Relaxed surfaces of YThN2 (R-3m)

Miller indices refer to the conventional cell with roughly a = 3.5 Å, c = 17.6 Å. A slab's termination, or an adsorbate's site, needn't be the most stable one. Unless it was free, the lattice is the bulk crystal's, which may come from another functional.

A (10-14) slab with ThY beyond the crystal's formula (N18Th10Y10), relaxed in r2SCAN:
38
Lattice="3.5701 0 0 0 14.2485 0 0 0 25.7391" pbc="T T F"
Th 1.785 1.837 7.844
N 0 0.131 7.924
N 0 3.576 7.998
Y 1.785 5.375 8.041
N 0 7.059 8.003
Th 1.785 8.772 7.961
Y 1.785 12.677 7.961
N 1.785 1.814 10.22
N 1.785 12.61 10.242
N 1.785 8.806 10.339
Th 0 10.678 10.272
Y 0 0.039 10.357
N 1.785 5.375 10.363
Th 0 3.596 10.461
Y 0 7.138 10.453
N 0 0.06 12.771
N 0 10.641 12.822
Th 1.785 12.463 12.756
Y 1.785 1.789 12.87
N 0 7.185 12.917
Y 1.785 8.913 12.87
N 0 3.518 12.968
Th 1.785 5.364 12.984
Y 0 10.689 15.286
Th 0 14.23 15.278
Y 0 3.539 15.383
N 1.785 9.02 15.4
N 1.785 12.452 15.376
N 1.785 1.764 15.519
N 1.785 5.216 15.497
Th 0 7.148 15.467
N 0 0.003 17.741
N 0 10.768 17.736
Y 1.785 12.451 17.698
N 0 3.447 17.815
Y 1.785 5.15 17.778
Th 1.785 9.055 17.778
Th 1.785 1.741 17.895

A (10-14) slab with Y2 beyond the crystal's formula (N16Th8Y10), relaxed in r2SCAN:
34
Lattice="3.5701 0 0 0 14.2485 0 0 0 25.7391" pbc="T T F"
Th 1.785 1.843 7.905
Y 1.785 12.726 7.942
N 0 0.113 7.968
N 0 3.617 7.994
Y 1.785 5.286 7.971
N 1.785 12.505 10.222
N 1.785 1.788 10.253
N 1.785 5.456 10.279
Th 0 10.566 10.281
Y 0 0.012 10.384
Th 0 3.652 10.459
Y 0 7.169 10.462
N 1.785 8.938 10.499
N 0 0.076 12.768
N 0 10.652 12.798
Th 1.785 12.47 12.82
Y 1.785 1.789 12.87
Th 1.785 5.357 12.919
N 0 7.174 12.942
Y 1.785 8.913 12.87
N 0 3.502 12.971
N 1.785 8.888 15.24
Y 0 10.658 15.277
Th 0 14.175 15.28
Y 0 3.566 15.355
N 1.785 1.79 15.486
N 1.785 5.321 15.517
Th 0 7.261 15.458
N 1.785 12.371 15.46
N 0 14.21 17.745
Th 1.785 1.735 17.835
N 0 3.465 17.771
Y 1.785 5.1 17.797
Y 1.785 12.54 17.768
